Relaxed structures from a DFT study of CH3N(C)CH2CNCH adsorbed on Co(0001)

They can include metastable forms and reference structures, such as a clean host or a free molecule. Learned potentials proposed many of the starting structures, and made any amorphous part.

A slab (C5Co64H6N2, net moment 101.4 μB), relaxed in rev-vdW-DF2 with the first 32 atoms held:
77
Lattice="9.913 0 0 -4.9565 8.5849 0 0 0 22.5" pbc="T T F"
Co 0 1.431 6
Co 2.478 1.431 6
Co 4.957 1.431 6
Co 7.435 1.431 6
Co -1.239 3.577 6
Co 1.239 3.577 6
Co 3.717 3.577 6
Co 6.196 3.577 6
Co -2.478 5.723 6
Co 0 5.723 6
Co 2.478 5.723 6
Co 4.957 5.723 6
Co -3.717 7.87 6
Co -1.239 7.87 6
Co 1.239 7.87 6
Co 3.717 7.87 6
Co 1.239 0.715 8.001
Co 3.717 0.715 8.001
Co 6.196 0.715 8.001
Co 8.674 0.715 8.001
Co 0 2.862 8.001
Co 2.478 2.862 8.001
Co 4.957 2.862 8.001
Co 7.435 2.862 8.001
Co -1.239 5.008 8.001
Co 1.239 5.008 8.001
Co 3.717 5.008 8.001
Co 6.196 5.008 8.001
Co -2.478 7.154 8.001
Co 0 7.154 8.001
Co 2.478 7.154 8.001
Co 4.957 7.154 8.001
Co 0.004 1.43 10.023
Co 2.49 1.425 10.03
Co 4.966 1.433 10.037
Co 7.444 1.427 10.017
Co 1.243 3.57 10.042
Co 3.724 3.578 10.034
Co 6.206 3.583 10.046
Co -0.004 5.717 10.04
Co 2.488 5.72 10.031
Co 4.973 5.72 10.03
Co -3.712 7.871 10.031
Co -1.237 7.874 10.035
Co 1.242 7.864 10.028
Co 3.72 7.866 10.033
Co -1.239 3.582 10.053
Co -2.477 5.71 10.051
Co 8.653 0.694 11.949
Co 3.736 0.723 11.98
Co 6.199 0.716 11.971
Co 1.24 0.762 12.015
Co 7.41 2.798 12.007
Co 0.018 2.863 12.001
Co 2.486 2.852 11.966
Co 4.961 2.867 11.979
Co 1.278 5.016 11.964
Co 3.738 4.997 11.971
Co -2.442 7.134 12.027
Co 2.475 7.149 11.966
Co 4.927 7.139 11.989
Co 0.018 7.175 11.964
Co 6.173 4.981 12.058
Co -1.196 5.065 12.083
C -3.644 7.95 13.179
C -1.347 3.46 13.386
C -2.729 5.386 13.655
H -0.565 2.869 13.943
N -1.733 4.56 14.098
N -3.902 7.47 14.404
C -3.164 6.285 14.814
H 9.664 0.427 14.916
H -2.26 6.583 15.379
C -4.655 8.204 15.412
H 6.112 5.687 15.493
H 4.547 7.527 15.91
H 0.981 0.05 16.168

A slab (C5Co64H6N2, net moment 101 μB), relaxed in rev-vdW-DF2 with the first 32 atoms held:
77
Lattice="9.913 0 0 -4.9565 8.5849 0 0 0 22.5" pbc="T T F"
Co 0 1.431 6
Co 2.478 1.431 6
Co 4.957 1.431 6
Co 7.435 1.431 6
Co -1.239 3.577 6
Co 1.239 3.577 6
Co 3.717 3.577 6
Co 6.196 3.577 6
Co -2.478 5.723 6
Co 0 5.723 6
Co 2.478 5.723 6
Co 4.957 5.723 6
Co -3.717 7.87 6
Co -1.239 7.87 6
Co 1.239 7.87 6
Co 3.717 7.87 6
Co 1.239 0.715 8.001
Co 3.717 0.715 8.001
Co 6.196 0.715 8.001
Co 8.674 0.715 8.001
Co 0 2.862 8.001
Co 2.478 2.862 8.001
Co 4.957 2.862 8.001
Co 7.435 2.862 8.001
Co -1.239 5.008 8.001
Co 1.239 5.008 8.001
Co 3.717 5.008 8.001
Co 6.196 5.008 8.001
Co -2.478 7.154 8.001
Co 0 7.154 8.001
Co 2.478 7.154 8.001
Co 4.957 7.154 8.001
Co 0.01 1.423 10.026
Co 2.484 1.43 10.032
Co 4.955 1.432 10.035
Co 7.431 1.425 10.024
Co -1.235 3.576 10.027
Co 1.237 3.578 10.02
Co 3.715 3.579 10.034
Co 6.197 3.578 10.024
Co -2.475 5.72 10.034
Co 0.007 5.731 10.047
Co 4.952 5.726 10.032
Co -3.714 7.87 10.022
Co 3.723 7.857 10.016
Co 2.477 5.733 10.052
Co -1.219 7.864 10.05
Co 1.249 7.858 10.063
Co 0.009 2.829 11.947
Co 7.426 2.86 11.947
Co 1.261 0.722 11.967
Co 3.701 0.735 11.974
Co 6.169 0.748 11.963
Co 8.676 0.75 11.962
Co 2.476 2.866 11.973
Co 4.961 2.87 11.97
Co 1.251 4.94 12.014
Co -1.278 5 11.998
Co 3.711 4.989 11.976
Co 6.182 5.01 11.961
Co 5.008 7.143 12.035
Co -2.505 7.167 11.958
Co 2.466 7.126 12.144
Co -0.015 7.214 12.112
C 3.793 7.834 13.219
C 0.002 5.55 13.36
C 1.462 7.319 13.732
H -0.84 4.956 13.854
N 0.425 6.572 14.166
N 3.513 8.275 14.46
C 2.098 8.187 14.812
H 0.513 0.212 14.936
H 6.607 0.617 14.858
C 9.425 0.282 15.379
H -0.73 1.343 15.558
H 1.973 7.711 15.8
H 4.453 8.328 16.34

A slab (C5Co64H6N2, net moment 101.3 μB), relaxed in rev-vdW-DF2 with the first 32 atoms held:
77
Lattice="9.913 0 0 -4.9565 8.5849 0 0 0 22.5" pbc="T T F"
Co 0 1.431 6
Co 2.478 1.431 6
Co 4.957 1.431 6
Co 7.435 1.431 6
Co -1.239 3.577 6
Co 1.239 3.577 6
Co 3.717 3.577 6
Co 6.196 3.577 6
Co -2.478 5.723 6
Co 0 5.723 6
Co 2.478 5.723 6
Co 4.957 5.723 6
Co -3.717 7.87 6
Co -1.239 7.87 6
Co 1.239 7.87 6
Co 3.717 7.87 6
Co 1.239 0.715 8.001
Co 3.717 0.715 8.001
Co 6.196 0.715 8.001
Co 8.674 0.715 8.001
Co 0 2.862 8.001
Co 2.478 2.862 8.001
Co 4.957 2.862 8.001
Co 7.435 2.862 8.001
Co -1.239 5.008 8.001
Co 1.239 5.008 8.001
Co 3.717 5.008 8.001
Co 6.196 5.008 8.001
Co -2.478 7.154 8.001
Co 0 7.154 8.001
Co 2.478 7.154 8.001
Co 4.957 7.154 8.001
Co 0.012 1.422 10.038
Co 4.962 1.428 10.044
Co 7.437 1.428 10.02
Co -1.228 3.579 10.034
Co 1.243 3.574 10.041
Co 3.725 3.578 10.035
Co 6.193 3.572 10.023
Co -2.47 5.709 10.039
Co 0.001 5.726 10.033
Co 2.481 5.721 10.032
Co 4.966 5.713 10.036
Co -3.706 7.861 10.009
Co -1.241 7.872 10.044
Co 1.243 7.862 10.034
Co 3.728 7.861 10.023
Co 2.486 1.427 10.061
Co 8.663 0.704 11.948
Co 1.245 0.697 12.016
Co 3.764 0.685 12.03
Co 6.218 0.677 11.963
Co 7.462 2.84 11.991
Co -0.012 2.856 11.989
Co 2.438 2.941 12.019
Co -1.221 5.012 11.978
Co 1.229 5.04 11.97
Co 3.708 5.048 11.962
Co 6.2 5.017 12.041
Co -2.484 7.136 11.966
Co 0 7.151 11.98
Co 2.493 7.156 11.972
Co 4.975 7.163 11.962
Co 4.872 2.813 12.09
C 6.168 3.511 13.205
C 1.581 1.82 13.502
C 4.013 2.24 13.725
N 2.755 2.087 14.148
H 0.72 1.996 14.174
N 6.068 3.284 14.528
C 4.989 2.377 14.899
H 5.414 1.376 15.129
H -2.101 4.293 15.051
C 7.142 3.534 15.474
H 7.719 2.612 15.666
H 4.468 2.745 15.798
H 6.726 3.899 16.424

A slab (C5Co64H6N2, net moment 101.3 μB), relaxed in rev-vdW-DF2 with the first 32 atoms held:
77
Lattice="9.913 0 0 -4.9565 8.5849 0 0 0 22.5" pbc="T T F"
Co 0 1.431 6
Co 2.478 1.431 6
Co 4.957 1.431 6
Co 7.435 1.431 6
Co -1.239 3.577 6
Co 1.239 3.577 6
Co 3.717 3.577 6
Co 6.196 3.577 6
Co -2.478 5.723 6
Co 0 5.723 6
Co 2.478 5.723 6
Co 4.957 5.723 6
Co -3.717 7.87 6
Co -1.239 7.87 6
Co 1.239 7.87 6
Co 3.717 7.87 6
Co 1.239 0.715 8.001
Co 3.717 0.715 8.001
Co 6.196 0.715 8.001
Co 8.674 0.715 8.001
Co 0 2.862 8.001
Co 2.478 2.862 8.001
Co 4.957 2.862 8.001
Co 7.435 2.862 8.001
Co -1.239 5.008 8.001
Co 1.239 5.008 8.001
Co 3.717 5.008 8.001
Co 6.196 5.008 8.001
Co -2.478 7.154 8.001
Co 0 7.154 8.001
Co 2.478 7.154 8.001
Co 4.957 7.154 8.001
Co -0.004 1.427 10.027
Co 2.484 1.423 10.016
Co 4.964 1.431 10.033
Co 7.434 1.43 10.006
Co -1.236 3.576 10.024
Co 1.243 3.583 10.021
Co 3.723 3.575 10.039
Co -2.482 5.711 10.044
Co 0.005 5.721 10.034
Co 2.483 5.732 10.011
Co -3.723 7.854 10.039
Co -1.234 7.862 10.031
Co 1.244 7.87 10.034
Co 3.725 7.869 10.041
Co 6.2 3.588 10.063
Co 4.955 5.724 10.066
Co 2.452 2.846 11.947
Co 1.267 0.733 11.967
Co 3.728 0.704 11.954
Co 6.22 0.7 11.962
Co 8.669 0.751 12.034
Co 4.966 2.828 12.012
Co 7.471 2.84 11.96
Co 0.007 2.879 11.96
Co 3.685 4.948 12.018
Co -1.203 4.994 11.967
Co 1.258 5.004 11.968
Co 0.019 7.147 11.972
Co 2.493 7.127 11.971
Co -2.438 7.151 11.963
Co 6.253 5.016 12.107
Co 4.972 7.157 12.167
C 9.798 0.046 13.275
C 4.822 4.237 13.405
C 5.651 6.387 13.748
H 4.74 3.225 13.913
N 5.518 5.119 14.185
N 0.436 0.038 14.498
C -3.84 7.373 14.832
H -2.743 7.535 14.859
H -0.109 1.99 14.968
C 0.452 1.162 15.418
H 1.489 1.488 15.607
H 5.751 7.009 15.823
H -0.014 0.876 16.375

A slab (C5Co64H6N2, net moment 99.7 μB), relaxed in rev-vdW-DF2 with the first 32 atoms held:
77
Lattice="9.913 0 0 -4.9565 8.5849 0 0 0 22.5" pbc="T T F"
Co 0 1.431 6
Co 2.478 1.431 6
Co 4.957 1.431 6
Co 7.435 1.431 6
Co -1.239 3.577 6
Co 1.239 3.577 6
Co 3.717 3.577 6
Co 6.196 3.577 6
Co -2.478 5.723 6
Co 0 5.723 6
Co 2.478 5.723 6
Co 4.957 5.723 6
Co -3.717 7.87 6
Co -1.239 7.87 6
Co 1.239 7.87 6
Co 3.717 7.87 6
Co 1.239 0.715 8.001
Co 3.717 0.715 8.001
Co 6.196 0.715 8.001
Co 8.674 0.715 8.001
Co 0 2.862 8.001
Co 2.478 2.862 8.001
Co 4.957 2.862 8.001
Co 7.435 2.862 8.001
Co -1.239 5.008 8.001
Co 1.239 5.008 8.001
Co 3.717 5.008 8.001
Co 6.196 5.008 8.001
Co -2.478 7.154 8.001
Co 0 7.154 8.001
Co 2.478 7.154 8.001
Co 4.957 7.154 8.001
Co 2.48 1.422 10.038
Co 4.964 1.432 10.028
Co 7.448 1.427 10.048
Co -1.237 3.58 10.027
Co 1.25 3.556 9.986
Co 3.725 3.586 10.01
Co 6.202 3.578 10.039
Co -2.481 5.731 10.028
Co 0 5.735 10.008
Co 2.486 5.73 10.034
Co 4.963 5.733 10.037
Co -3.722 7.876 10.041
Co -1.238 7.871 10.037
Co 3.718 7.868 10.023
Co -0.001 1.418 10.064
Co 1.251 7.861 10.051
Co 3.744 0.71 11.973
Co 6.189 0.698 11.971
Co 2.551 2.845 11.988
Co 4.95 2.86 11.962
Co 7.417 2.869 11.981
Co -1.253 5.038 11.95
Co 1.188 4.958 11.951
Co 3.742 5.006 12.005
Co 6.196 5.017 11.971
Co -0.016 7.147 11.973
Co -2.487 7.169 11.975
Co 4.959 7.169 11.972
Co 1.281 0.723 12.063
Co 8.611 0.679 12.089
Co -0.063 2.919 12.053
Co 2.478 7.161 12.098
C 2.313 5.68 13.21
C -0.727 1.762 13.521
N 0.688 1.869 13.491
C 1.404 3.098 13.456
H 8.672 2.091 14.438
N 2.302 5.175 14.459
C 1.562 3.932 14.712
H 0.563 4.178 15.13
H 3.396 6.765 15.231
H 2.112 3.345 15.472
C 2.821 5.909 15.604
H 3.474 5.258 16.206
H 1.996 6.277 16.239
